Relaxed structures: In0.1875Ga0.8125Sb/In0.25Al0.75As0.6875Sb0.3125 on InAs(001)

Each layer is strained to the substrate's lattice, and an alloy is one quasirandom cell.

Bulk In0.25Al0.75As0.6875Sb0.3125, strained in its (001) plane (12 Al, 11 As, 4 In and 5 Sb atoms), relaxed in r2SCAN+rVV10:
32
Lattice="8.6069 0 0 0 8.6069 0 0 0 11.4716" pbc="T T T"
Al 4.387 4.21 0.758
Al 8.489 4.317 0.829
Al 4.284 0.087 0.868
In 0.018 8.593 0.925
Sb 2.163 4.302 2.227
As 6.411 4.284 2.238
As 2.275 0.013 2.314
As 6.334 0.018 2.304
Al 6.407 2.151 3.623
Al 6.385 6.455 3.597
Al 2.201 6.557 3.643
Al 2.19 2.059 3.67
As 8.605 2.115 4.846
As 0.003 6.488 4.823
As 4.295 2.13 5.033
As 4.28 6.472 5.013
In 0.123 4.298 6.32
Al 4.202 4.309 6.298
In 0.014 0 6.417
Al 4.29 8.593 6.392
Sb 6.361 4.372 7.782
As 6.338 8.539 7.772
As 2.275 0.014 7.882
As 2.295 4.283 7.866
Al 2.222 6.446 9.178
Al 6.404 6.577 9.224
In 6.323 2.051 9.317
Al 2.307 2.154 9.265
Sb 0.09 2.205 10.743
Sb 0.004 6.407 10.668
Sb 4.31 6.488 10.821
As 4.21 2.117 10.888

A superlattice of the two layers (19 Al, 18 As, 20 Ga, 9 In and 30 Sb atoms), relaxed in r2SCAN:
96
Lattice="8.6069 0 0 0 8.6069 0 0 0 36.0815" pbc="T T T"
Ga 4.335 0.006 0.727
Ga 4.311 4.305 0.727
Ga 8.594 4.312 0.717
In 8.566 8.599 0.747
Sb 2.253 -0.001 2.337
Sb 2.164 4.309 2.27
Sb 6.437 4.308 2.293
Sb 6.343 0.001 2.406
Ga 2.202 2.169 3.848
Ga 6.399 2.182 3.882
Ga 2.206 6.442 3.855
Ga 6.395 6.43 3.885
Sb 0.004 2.156 5.309
Sb 0.004 6.455 5.31
Sb 4.293 2.168 5.503
Sb 4.294 6.442 5.51
In -0.001 0.002 7.061
Ga 4.299 0.003 7.072
In 0.001 4.305 7.066
Ga 4.297 4.303 7.067
Sb 2.234 0.001 8.727
Sb 6.367 0.002 8.726
Sb 2.251 4.304 8.707
Sb 6.351 4.304 8.708
Ga 2.201 2.167 10.258
Ga 6.399 2.165 10.265
Ga 2.201 6.441 10.257
Ga 6.399 6.444 10.264
Sb 0.002 2.237 11.732
Sb 0.002 6.37 11.729
Sb 4.295 2.145 11.88
Sb 4.294 6.463 11.879
Ga 4.288 0 13.443
Ga 0.002 4.304 13.384
Ga 4.299 4.304 13.409
In 0.02 8.606 13.385
Sb 6.448 4.304 14.944
Sb 2.157 4.303 14.963
Sb 6.385 8.604 15.019
Sb 2.224 8.605 15.089
Ga 6.427 2.162 16.514
Ga 6.426 6.442 16.521
Ga 2.179 2.19 16.579
Ga 2.179 6.415 16.581
Sb 8.574 2.224 18.047
Sb 4.337 2.152 18.136
Sb 8.576 6.378 18.051
Sb 4.334 6.45 18.14
In 8.585 -0.001 19.729
Al 4.425 4.3 19.687
Al 8.473 4.299 19.69
Al 4.326 8.605 19.732
As 2.259 0.001 21.132
Sb 2.155 4.296 21.093
As 6.438 4.301 21.166
As 6.347 8.602 21.205
Al 2.194 2.042 22.534
Al 6.408 2.143 22.522
Al 6.411 6.457 22.529
Al 2.186 6.559 22.518
As 0.008 2.108 23.745
As 0.02 6.487 23.759
As 4.288 2.122 23.93
As 4.27 6.473 23.908
Al 4.196 4.306 25.21
In 0.02 0.005 25.345
In 0.125 4.286 25.251
Al 4.287 8.59 25.309
Sb 6.351 4.369 26.718
As 6.335 8.541 26.703
As 2.281 0.016 26.816
As 2.301 4.279 26.802
Al 2.227 6.449 28.12
Al 2.315 2.149 28.214
Al 6.397 6.582 28.17
In 6.319 2.045 28.274
Sb 0.006 6.414 29.613
Sb 0.098 2.201 29.699
Sb 4.304 6.502 29.786
As 4.204 2.103 29.86
Al 4.385 4.212 31.183
Al 8.498 4.323 31.249
Al 4.269 0.085 31.355
In 0.034 8.59 31.369
As 6.416 4.287 32.644
Sb 2.167 4.311 32.666
As 2.254 0.011 32.844
As 6.354 0.02 32.764
Al 6.405 6.435 34.031
Al 6.431 2.178 34.06
Al 2.166 2.107 34.166
Al 2.19 6.517 34.158
As 8.572 6.376 35.346
As 8.577 2.234 35.381
As 4.326 2.161 35.457
As 4.33 6.454 35.464
